Relaxed structures from a DFT study of a vacancy of Al next to interstitial H in AlN (P63mc)

They can include metastable forms, forms that only their symmetry keeps from distorting, and reference structures, such as a clean host or a free molecule. Many lattices were held, and may come from another functional. Learned potentials proposed many of the starting structures, and made any amorphous part.

A supercell with the defect (35 Al, 1 H and 36 N atoms, net moment 2 μB), relaxed in r2SCAN:
72
Lattice="-7.7678 -2.6908 -4.9789 7.7678 2.6908 -4.9789 4.6607 -8.0725 4.9789" pbc="T T T"
N -1.556 -0.902 -8.067
N 1.549 -0.898 -8.052
Al -0.006 -1.79 -7.462
N -1.555 -4.485 -5.566
N 1.553 -4.476 -5.562
N 4.653 -4.477 -5.565
N -3.106 -1.806 -5.566
N 0 -1.803 -5.564
N 3.104 -1.788 -5.565
N 4.664 0.896 -5.566
Al 1.557 -6.282 -5.011
Al 4.67 -6.275 -4.982
Al -3.107 -3.594 -4.974
Al -0.004 -3.591 -4.977
Al 3.104 -3.58 -4.978
Al -1.565 -0.923 -4.955
Al 1.547 -0.894 -4.975
Al 4.655 -0.892 -4.973
Al 6.217 1.794 -4.982
N -4.657 -6.273 -3.075
N -1.555 -6.273 -3.086
N 1.555 -6.275 -3.091
N 4.664 -6.272 -3.087
N 7.766 -6.291 -3.068
N -3.108 -3.589 -3.075
N -0.004 -3.588 -3.08
N 3.107 -3.583 -3.081
N 6.206 -3.584 -3.067
N -1.552 -0.908 -3.069
N 1.553 -0.897 -3.075
N 4.661 -0.898 -3.075
N 7.764 -0.893 -3.076
Al -3.103 -7.171 -2.481
Al 0.01 -7.173 -2.512
Al 3.099 -7.173 -2.513
Al 6.206 -7.177 -2.484
Al -4.663 -4.48 -2.484
Al -1.555 -4.486 -2.488
Al 1.552 -4.487 -2.521
Al 4.655 -4.486 -2.487
Al 7.762 -4.493 -2.503
Al -3.107 -1.796 -2.48
Al 0.003 -1.797 -2.487
Al 3.107 -1.792 -2.488
Al 6.214 -1.794 -2.482
Al 9.321 -1.786 -2.495
Al 4.663 0.897 -2.488
N -1.551 -9.878 -0.585
N -0.16 -7.272 -0.643
N 3.268 -7.271 -0.643
N 6.219 -7.175 -0.586
N -1.559 -4.479 -0.586
N 4.66 -4.481 -0.587
N 7.76 -4.491 -0.584
N 10.889 -4.489 -0.585
N 1.552 -4.403 -0.619
N 0.002 -1.796 -0.589
N 3.107 -1.794 -0.587
H 1.553 -5.369 -0.273
Al 0.012 -8.997 0.024
Al -1.571 -6.257 0.026
Al 4.68 -6.258 0.027
Al 7.773 -6.28 -0.002
Al -0.026 -3.575 0.015
Al 3.13 -3.575 0.015
Al 6.217 -3.586 -0.001
Al 1.551 -0.902 0.006
N 4.674 -6.273 1.914
N 7.775 -6.285 1.892
N 1.555 -6.284 2.061
Al 3.116 -7.181 2.476
Al 6.224 -7.175 2.496

A supercell with the defect (35 Al, 1 H and 36 N atoms, net moment 2 μB), relaxed in HSE06:
72
Lattice="-7.7678 -2.6908 -4.9789 7.7678 2.6908 -4.9789 4.6607 -8.0725 4.9789" pbc="T T T"
N -1.554 -0.905 -8.065
N 1.549 -0.895 -8.049
Al -0.003 -1.794 -7.46
N -1.555 -4.481 -5.562
N 1.552 -4.471 -5.555
N 4.651 -4.476 -5.563
N -3.105 -1.801 -5.562
N 0.001 -1.8 -5.561
N 3.105 -1.786 -5.561
N 4.665 0.897 -5.563
Al 1.557 -6.279 -5.025
Al 4.669 -6.274 -4.983
Al -3.107 -3.593 -4.971
Al 0 -3.591 -4.974
Al 3.099 -3.579 -4.975
Al 1.549 -0.894 -4.972
Al 4.654 -0.89 -4.97
Al 6.219 1.795 -4.983
Al -1.561 -0.937 -4.943
N -4.661 -6.272 -3.071
N -1.56 -6.27 -3.086
N 1.554 -6.276 -3.088
N 4.668 -6.27 -3.087
N 7.768 -6.287 -3.063
N -3.11 -3.586 -3.072
N -0.004 -3.586 -3.076
N 3.108 -3.584 -3.076
N 6.209 -3.583 -3.062
N -1.551 -0.904 -3.063
N 1.554 -0.897 -3.073
N 4.661 -0.897 -3.071
N 7.766 -0.893 -3.072
Al -3.109 -7.168 -2.48
Al 0.003 -7.174 -2.542
Al 3.104 -7.173 -2.542
Al 6.209 -7.173 -2.482
Al -4.665 -4.482 -2.481
Al -1.556 -4.483 -2.486
Al 1.552 -4.487 -2.518
Al 4.658 -4.485 -2.484
Al 7.787 -4.476 -2.501
Al -3.106 -1.793 -2.476
Al 0.002 -1.794 -2.483
Al 3.108 -1.792 -2.485
Al 6.217 -1.791 -2.479
Al 9.321 -1.813 -2.496
Al 4.663 0.897 -2.487
N -0.194 -7.287 -0.661
N 3.3 -7.286 -0.661
N -1.549 -9.876 -0.583
N 6.22 -7.175 -0.584
N -1.558 -4.477 -0.583
N 4.657 -4.479 -0.584
N 7.755 -4.492 -0.575
N 10.893 -4.49 -0.576
N 1.551 -4.404 -0.617
N 0.003 -1.796 -0.586
N 3.107 -1.791 -0.584
H 1.553 -5.352 -0.224
Al 0.01 -9.011 0.036
Al 7.774 -6.28 -0.003
Al -1.589 -6.248 0.036
Al 4.696 -6.249 0.037
Al -0.024 -3.573 0.02
Al 3.127 -3.572 0.02
Al 6.215 -3.583 -0.003
Al 1.551 -0.902 0.01
N 4.672 -6.272 1.918
N 7.773 -6.288 1.893
N 1.556 -6.282 2.019
Al 3.092 -7.165 2.478
Al 6.221 -7.176 2.498

A supercell with the defect (35 Al, 1 H and 36 N atoms, net moment 2 μB), relaxed in PBEsol:
72
Lattice="-7.7678 -2.6908 -4.9789 7.7678 2.6908 -4.9789 4.6607 -8.0725 4.9789" pbc="T T T"
N -1.557 -0.901 -8.068
N 1.549 -0.899 -8.053
Al -0.008 -1.787 -7.464
N -1.555 -4.486 -5.566
N 1.554 -4.476 -5.564
N 4.655 -4.475 -5.565
N -3.107 -1.809 -5.568
N -0.001 -1.802 -5.565
N 3.102 -1.787 -5.565
N 4.664 0.896 -5.568
Al 1.558 -6.282 -5.011
Al 4.671 -6.273 -4.984
Al -3.109 -3.595 -4.976
Al -0.006 -3.59 -4.976
Al 3.106 -3.577 -4.977
Al -1.569 -0.914 -4.962
Al 1.545 -0.893 -4.976
Al 4.655 -0.892 -4.975
Al 6.217 1.794 -4.984
N -4.655 -6.273 -3.076
N -1.552 -6.274 -3.086
N 1.555 -6.275 -3.097
N 4.661 -6.273 -3.088
N 7.765 -6.293 -3.07
N -3.108 -3.59 -3.076
N -0.002 -3.589 -3.079
N 3.105 -3.584 -3.08
N 6.204 -3.583 -3.069
N -1.552 -0.91 -3.071
N 1.553 -0.895 -3.076
N 4.66 -0.898 -3.075
N 7.762 -0.892 -3.076
Al -3.099 -7.171 -2.483
Al 0.014 -7.172 -2.498
Al 3.096 -7.172 -2.5
Al 6.203 -7.177 -2.487
Al -4.663 -4.479 -2.485
Al -1.555 -4.486 -2.489
Al 1.552 -4.491 -2.518
Al 4.654 -4.486 -2.489
Al 7.753 -4.497 -2.509
Al -3.108 -1.797 -2.483
Al 0.003 -1.797 -2.489
Al 3.106 -1.792 -2.489
Al 6.212 -1.793 -2.483
Al 9.322 -1.774 -2.496
Al 4.662 0.897 -2.489
N -1.55 -9.877 -0.586
N -0.134 -7.258 -0.631
N 3.243 -7.257 -0.632
N 6.217 -7.173 -0.588
N -1.561 -4.478 -0.587
N 4.663 -4.48 -0.588
N 7.763 -4.489 -0.59
N 10.889 -4.488 -0.592
N 1.552 -4.426 -0.611
N 0.003 -1.799 -0.59
N 3.104 -1.798 -0.588
H 1.552 -5.411 -0.276
Al 0.014 -8.987 0.017
Al -1.56 -6.26 0.02
Al 4.669 -6.261 0.021
Al 7.773 -6.279 -0.003
Al -0.024 -3.58 0.011
Al 3.129 -3.581 0.012
Al 6.218 -3.586 -0.003
Al 1.552 -0.902 0.005
N 4.676 -6.272 1.912
N 7.775 -6.283 1.891
N 1.555 -6.281 2.072
Al 3.126 -7.186 2.47
Al 6.226 -7.173 2.494

A supercell with the defect (35 Al, 1 H and 36 N atoms, net moment 2 μB), relaxed in RPBE:
72
Lattice="-7.7678 -2.6908 -4.9789 7.7678 2.6908 -4.9789 4.6607 -8.0725 4.9789" pbc="T T T"
N -1.557 -0.899 -8.066
N 1.549 -0.899 -8.053
Al -0.008 -1.788 -7.463
N -1.555 -4.486 -5.565
N 1.554 -4.477 -5.566
N 4.658 -4.476 -5.564
N -3.107 -1.809 -5.568
N -0.003 -1.801 -5.564
N 3.102 -1.788 -5.565
N 4.663 0.896 -5.566
Al 1.558 -6.283 -5.009
Al 4.67 -6.274 -4.984
Al -3.109 -3.595 -4.976
Al -0.005 -3.59 -4.977
Al 3.107 -3.579 -4.978
Al -1.571 -0.913 -4.961
Al 1.545 -0.893 -4.976
Al 4.655 -0.893 -4.975
Al 6.217 1.794 -4.984
N -4.655 -6.274 -3.076
N -1.55 -6.275 -3.084
N 1.555 -6.275 -3.096
N 4.66 -6.274 -3.086
N 7.765 -6.294 -3.069
N -3.108 -3.591 -3.075
N -0.001 -3.589 -3.079
N 3.105 -3.584 -3.079
N 6.205 -3.584 -3.069
N -1.553 -0.91 -3.07
N 1.553 -0.895 -3.076
N 4.66 -0.898 -3.075
N 7.763 -0.892 -3.076
Al -3.099 -7.171 -2.482
Al 0.016 -7.172 -2.496
Al 3.094 -7.171 -2.498
Al 6.204 -7.177 -2.487
Al -4.663 -4.48 -2.485
Al -1.554 -4.487 -2.489
Al 1.553 -4.492 -2.517
Al 4.655 -4.486 -2.489
Al 7.755 -4.497 -2.511
Al -3.108 -1.798 -2.482
Al 0.003 -1.797 -2.489
Al 3.106 -1.792 -2.489
Al 6.213 -1.794 -2.483
Al 9.322 -1.777 -2.498
Al 4.662 0.897 -2.489
N -1.55 -9.875 -0.585
N -0.12 -7.251 -0.625
N 3.229 -7.251 -0.626
N 6.215 -7.173 -0.587
N -1.559 -4.479 -0.587
N 4.663 -4.481 -0.588
N 7.764 -4.489 -0.592
N 10.888 -4.488 -0.593
N 1.552 -4.43 -0.609
N 0.003 -1.799 -0.589
N 3.104 -1.799 -0.587
H 1.552 -5.406 -0.277
Al 0.016 -8.986 0.018
Al -1.557 -6.26 0.02
Al 4.667 -6.261 0.021
Al 7.772 -6.278 -0.003
Al -0.024 -3.58 0.012
Al 3.129 -3.582 0.012
Al 6.219 -3.588 -0.002
Al 1.552 -0.901 0.005
N 4.675 -6.272 1.912
N 7.775 -6.282 1.893
N 1.555 -6.282 2.051
Al 3.123 -7.185 2.467
Al 6.225 -7.172 2.495
